Relaxed structures: KBa2O6I

In KBa2O6I, one K atom in 4 was replaced by Ca, Sr or Cs. All runs used one cell of 40 atoms, in which the atoms and the lattice relaxed.

KBa2O6I (R-3), relaxed in r2SCAN (our DFT code):
{"group": "R-3", "cell": {"a": 6.212, "c": 14.609}, "sites": [["Ba", "6c", 0, 0, 0.2524], ["I", "3b", 0, 0, 0.5], ["K", "3a", 0, 0, 0], ["O", "18f", 0.0568, 0.5924, 0.2412]]}

KBa2O6I (R-3), relaxed in PBEsol+D3(BJ)-ATM (our DFT code):
{"group": "R-3", "cell": {"a": 6.146, "c": 14.34}, "sites": [["Ba", "6c", 0, 0, 0.2521], ["I", "3b", 0, 0, 0.5], ["K", "3a", 0, 0, 0], ["O", "18f", 0.0541, 0.5947, 0.2427]]}

KBa2O6I (R-3), relaxed in OFR2 (VASP):
{"group": "R-3", "cell": {"a": 6.194, "c": 14.487}, "sites": [["Ba", "6c", 0, 0, 0.2528], ["I", "3b", 0, 0, 0.5], ["K", "3a", 0, 0, 0], ["O", "18f", 0.0552, 0.5954, 0.2423]]}

KBa2O6I (R-3), relaxed in r2SCAN+D3(BJ)+SOC (our DFT code):
{"group": "R-3", "cell": {"a": 6.183, "c": 14.551}, "sites": [["Ba", "6c", 0, 0, 0.2519], ["I", "3b", 0, 0, 0.5], ["K", "3a", 0, 0, 0], ["O", "18f", 0.0553, 0.5899, 0.2413]]}

Ca substituting for K in KBa2O6I (R-3), 1 in 4, relaxed in r2SCAN (our DFT code):
{"group": "R-3", "cell": {"a": 12.285, "c": 14.753}, "sites": [["Ba", "6c", 0, 0, 0.2569], ["Ba", "18f", 0.0039, 0.5019, 0.7507], ["Ca", "3a", 0, 0, 0], ["I", "3b", 0, 0, 0.5], ["I", "9d", 0, 0.5, 0.5], ["K", "9e", 0, 0.5, 0], ["O", "18f", 0.012, 0.7255, 0.7734], ["O", "18f", 0.035, 0.1389, 0.4262], ["O", "18f", 0.0379, 0.24, 0.7469], ["O", "18f", 0.0808, 0.8982, 0.9106]]}

Ca substituting for K in KBa2O6I (R-3), 1 in 4, relaxed in PBEsol (VASP):
{"group": "R-3", "cell": {"a": 12.246, "c": 14.653}, "sites": [["Ba", "6c", 0, 0, 0.2584], ["Ba", "18f", 0.0053, 0.5023, 0.7503], ["Ca", "3a", 0, 0, 0], ["I", "3b", 0, 0, 0.5], ["I", "9d", 0, 0.5, 0.5], ["K", "9e", 0, 0.5, 0], ["O", "18f", 0.01, 0.7204, 0.7753], ["O", "18f", 0.0309, 0.1387, 0.4252], ["O", "18f", 0.0401, 0.2373, 0.7445], ["O", "18f", 0.0796, 0.8972, 0.9116]]}

Ca substituting for K in KBa2O6I (R-3), 1 in 4, relaxed in PBEsol+D3(BJ)-ATM (our DFT code):
{"group": "R-3", "cell": {"a": 12.145, "c": 14.507}, "sites": [["Ba", "6c", 0, 0, 0.2568], ["Ba", "18f", 0.0048, 0.5015, 0.7507], ["Ca", "3a", 0, 0, 0], ["I", "3b", 0, 0, 0.5], ["I", "9d", 0, 0.5, 0.5], ["K", "9e", 0, 0.5, 0], ["O", "18f", 0.0107, 0.7221, 0.7722], ["O", "18f", 0.0335, 0.1403, 0.4249], ["O", "18f", 0.0369, 0.2376, 0.7453], ["O", "18f", 0.0777, 0.8967, 0.9114]]}

Ca substituting for K in KBa2O6I (R-3), 1 in 4, relaxed in OFR2 (VASP):
{"group": "R-3", "cell": {"a": 12.243, "c": 14.648}, "sites": [["Ba", "6c", 0, 0, 0.2575], ["Ba", "18f", 0.0047, 0.5017, 0.7505], ["Ca", "3a", 0, 0, 0], ["I", "3b", 0, 0, 0.5], ["I", "9d", 0, 0.5, 0.5], ["K", "9e", 0, 0.5, 0], ["O", "18f", 0.0105, 0.7217, 0.7737], ["O", "18f", 0.033, 0.1397, 0.4251], ["O", "18f", 0.0385, 0.2378, 0.7449], ["O", "18f", 0.0788, 0.8972, 0.9113]]}

Ca substituting for K in KBa2O6I (R-3), 1 in 4, relaxed in r2SCAN+D3(BJ)+SOC (our DFT code):
{"group": "R-3", "cell": {"a": 12.237, "c": 14.687}, "sites": [["Ba", "6c", 0, 0, 0.2563], ["Ba", "18f", 0.0036, 0.5014, 0.7508], ["Ca", "3a", 0, 0, 0], ["I", "3b", 0, 0, 0.5], ["I", "9d", 0, 0.5, 0.5], ["K", "9e", 0, 0.5, 0], ["O", "18f", 0.0122, 0.7259, 0.7723], ["O", "18f", 0.0362, 0.1396, 0.4261], ["O", "18f", 0.0369, 0.2402, 0.7471], ["O", "18f", 0.0801, 0.898, 0.9104]]}

Ca substituting for K in KBa2O6I (R-3), 1 in 4, relaxed in HSE06 (our DFT code):
{"group": "R-3", "cell": {"a": 12.3, "c": 14.779}, "sites": [["Ba", "6c", 0, 0, 0.2595], ["Ba", "18f", 0.0051, 0.5031, 0.7505], ["Ca", "3a", 0, 0, 0], ["I", "3b", 0, 0, 0.5], ["I", "9d", 0, 0.5, 0.5], ["K", "9e", 0, 0.5, 0], ["O", "18f", 0.011, 0.7223, 0.7777], ["O", "18f", 0.0296, 0.1364, 0.4266], ["O", "18f", 0.0425, 0.2387, 0.7457], ["O", "18f", 0.083, 0.898, 0.9108]]}

Sr substituting for K in KBa2O6I (R-3), 1 in 4, relaxed in r2SCAN (our DFT code):
{"group": "R-3", "cell": {"a": 12.399, "c": 14.742}, "sites": [["Ba", "6c", 0, 0, 0.2569], ["Ba", "18f", 0.0013, 0.5031, 0.2505], ["I", "3b", 0, 0, 0.5], ["I", "9d", 0, 0.5, 0.5], ["K", "9e", 0, 0.5, 0], ["O", "18f", 0.0182, 0.723, 0.7683], ["O", "18f", 0.0365, 0.2357, 0.7492], ["O", "18f", 0.0386, 0.1389, 0.4262], ["O", "18f", 0.0715, 0.8849, 0.9089], ["Sr", "3a", 0, 0, 0]]}

Sr substituting for K in KBa2O6I (R-3), 1 in 4, relaxed in PBEsol (VASP):
{"group": "R-3", "cell": {"a": 12.372, "c": 14.608}, "sites": [["Ba", "6c", 0, 0, 0.2578], ["Ba", "18f", 0.0011, 0.5042, 0.2514], ["I", "3b", 0, 0, 0.5], ["I", "9d", 0, 0.5, 0.5], ["K", "9e", 0, 0.5, 0], ["O", "18f", 0.0178, 0.7183, 0.7684], ["O", "18f", 0.0359, 0.1391, 0.4251], ["O", "18f", 0.0381, 0.2328, 0.747], ["O", "18f", 0.0682, 0.8819, 0.9097], ["Sr", "3a", 0, 0, 0]]}

Sr substituting for K in KBa2O6I (R-3), 1 in 4, relaxed in PBEsol+D3(BJ)-ATM (our DFT code):
{"group": "R-3", "cell": {"a": 12.265, "c": 14.465}, "sites": [["Ba", "6c", 0, 0, 0.2562], ["Ba", "18f", 0.0016, 0.5041, 0.2507], ["I", "3b", 0, 0, 0.5], ["I", "9d", 0, 0.5, 0.5], ["K", "9e", 0, 0.5, 0], ["O", "18f", 0.0183, 0.7206, 0.7654], ["O", "18f", 0.0343, 0.2329, 0.7483], ["O", "18f", 0.0384, 0.1406, 0.4248], ["O", "18f", 0.0668, 0.8816, 0.9098], ["Sr", "3a", 0, 0, 0]]}

Sr substituting for K in KBa2O6I (R-3), 1 in 4, relaxed in OFR2 (VASP):
{"group": "R-3", "cell": {"a": 12.364, "c": 14.618}, "sites": [["Ba", "6c", 0, 0, 0.2571], ["Ba", "18f", 0.0016, 0.5042, 0.251], ["I", "3b", 0, 0, 0.5], ["I", "9d", 0, 0.5, 0.5], ["K", "9e", 0, 0.5, 0], ["O", "18f", 0.0177, 0.7196, 0.7674], ["O", "18f", 0.0364, 0.2332, 0.7476], ["O", "18f", 0.038, 0.14, 0.4251], ["O", "18f", 0.0682, 0.8823, 0.9097], ["Sr", "3a", 0, 0, 0]]}

Sr substituting for K in KBa2O6I (R-3), 1 in 4, relaxed in r2SCAN+D3(BJ)+SOC (our DFT code):
{"group": "R-3", "cell": {"a": 12.348, "c": 14.671}, "sites": [["Ba", "6c", 0, 0, 0.2562], ["Ba", "18f", 0.0016, 0.5033, 0.2503], ["I", "3b", 0, 0, 0.5], ["I", "9d", 0, 0.5, 0.5], ["K", "9e", 0, 0.5, 0], ["O", "18f", 0.0184, 0.7237, 0.767], ["O", "18f", 0.035, 0.2356, 0.7496], ["O", "18f", 0.0398, 0.1396, 0.426], ["O", "18f", 0.0707, 0.8845, 0.909], ["Sr", "3a", 0, 0, 0]]}

Sr substituting for K in KBa2O6I (R-3), 1 in 4, relaxed in HSE06 (our DFT code):
{"group": "R-3", "cell": {"a": 12.408, "c": 14.792}, "sites": [["Ba", "6c", 0, 0, 0.2601], ["Ba", "18f", 0.0009, 0.4987, 0.7496], ["I", "3b", 0, 0, 0.5], ["I", "9d", 0, 0.5, 0.5], ["K", "9e", 0, 0.5, 0], ["O", "18f", 0.015, 0.7189, 0.7752], ["O", "18f", 0.0322, 0.1363, 0.4267], ["O", "18f", 0.0428, 0.2351, 0.7467], ["O", "18f", 0.0765, 0.8877, 0.9097], ["Sr", "3a", 0, 0, 0]]}

Cs substituting for K in KBa2O6I (R-3), 1 in 4, relaxed in r2SCAN (our DFT code):
{"group": "R-3", "cell": {"a": 12.507, "c": 14.961}, "sites": [["Ba", "6c", 0, 0, 0.2599], ["Ba", "18f", 0.0108, 0.5001, 0.2507], ["Cs", "3a", 0, 0, 0], ["I", "3b", 0, 0, 0.5], ["I", "9d", 0, 0.5, 0.5], ["K", "9e", 0, 0.5, 0], ["O", "18f", 0.0085, 0.2004, 0.8009], ["O", "18f", 0.0313, 0.7566, 0.7543], ["O", "18f", 0.06, 0.8207, 0.9267], ["O", "18f", 0.0635, 0.1418, 0.4273]]}

Cs substituting for K in KBa2O6I (R-3), 1 in 4, relaxed in PBEsol (VASP):
{"group": "R-3", "cell": {"a": 12.432, "c": 14.921}, "sites": [["Ba", "6c", 0, 0, 0.2614], ["Ba", "18f", 0.0111, 0.5, 0.2506], ["Cs", "3a", 0, 0, 0], ["I", "3b", 0, 0, 0.5], ["I", "9d", 0, 0.5, 0.5], ["K", "9e", 0, 0.5, 0], ["O", "18f", 0.007, 0.1957, 0.8041], ["O", "18f", 0.0298, 0.756, 0.754], ["O", "18f", 0.0585, 0.8154, 0.9291], ["O", "18f", 0.0627, 0.1432, 0.4268]]}

Cs substituting for K in KBa2O6I (R-3), 1 in 4, relaxed in PBEsol+D3(BJ)-ATM (our DFT code):
{"group": "R-3", "cell": {"a": 12.343, "c": 14.723}, "sites": [["Ba", "6c", 0, 0, 0.2597], ["Ba", "18f", 0.0117, 0.4991, 0.2513], ["Cs", "3a", 0, 0, 0], ["I", "3b", 0, 0, 0.5], ["I", "9d", 0, 0.5, 0.5], ["K", "9e", 0, 0.5, 0], ["O", "18f", 0.0061, 0.1996, 0.7983], ["O", "18f", 0.0306, 0.7545, 0.7519], ["O", "18f", 0.057, 0.8219, 0.927], ["O", "18f", 0.0621, 0.1437, 0.426]]}

Cs substituting for K in KBa2O6I (R-3), 1 in 4, relaxed in OFR2 (VASP):
{"group": "R-3", "cell": {"a": 12.44, "c": 14.871}, "sites": [["Ba", "6c", 0, 0, 0.2603], ["Ba", "18f", 0.0112, 0.4996, 0.251], ["Cs", "3a", 0, 0, 0], ["I", "3b", 0, 0, 0.5], ["I", "9d", 0, 0.5, 0.5], ["K", "9e", 0, 0.5, 0], ["O", "18f", 0.0065, 0.1983, 0.8006], ["O", "18f", 0.0304, 0.7554, 0.7529], ["O", "18f", 0.058, 0.8195, 0.9278], ["O", "18f", 0.0623, 0.1433, 0.4264]]}

Cs substituting for K in KBa2O6I (R-3), 1 in 4, relaxed in r2SCAN+D3(BJ)+SOC (our DFT code):
{"group": "R-3", "cell": {"a": 12.458, "c": 14.876}, "sites": [["Ba", "6c", 0, 0, 0.2593], ["Ba", "18f", 0.0111, 0.4999, 0.2508], ["Cs", "3a", 0, 0, 0], ["I", "3b", 0, 0, 0.5], ["I", "9d", 0, 0.5, 0.5], ["K", "9e", 0, 0.5, 0], ["O", "18f", 0.0081, 0.2017, 0.7987], ["O", "18f", 0.0313, 0.7557, 0.7537], ["O", "18f", 0.0596, 0.823, 0.9262], ["O", "18f", 0.0637, 0.1422, 0.427]]}

Cs substituting for K in KBa2O6I (R-3), 1 in 4, relaxed in HSE06 (our DFT code):
{"group": "R-3", "cell": {"a": 12.504, "c": 15.024}, "sites": [["Ba", "6c", 0, 0, 0.2611], ["Ba", "18f", 0.0103, 0.4997, 0.2507], ["Cs", "3a", 0, 0, 0], ["I", "3b", 0, 0, 0.5], ["I", "9d", 0, 0.5, 0.5], ["K", "9e", 0, 0.5, 0], ["O", "18f", 0.0099, 0.1967, 0.8066], ["O", "18f", 0.0322, 0.7581, 0.755], ["O", "18f", 0.0598, 0.8132, 0.9277], ["O", "18f", 0.0643, 0.1411, 0.4279]]}
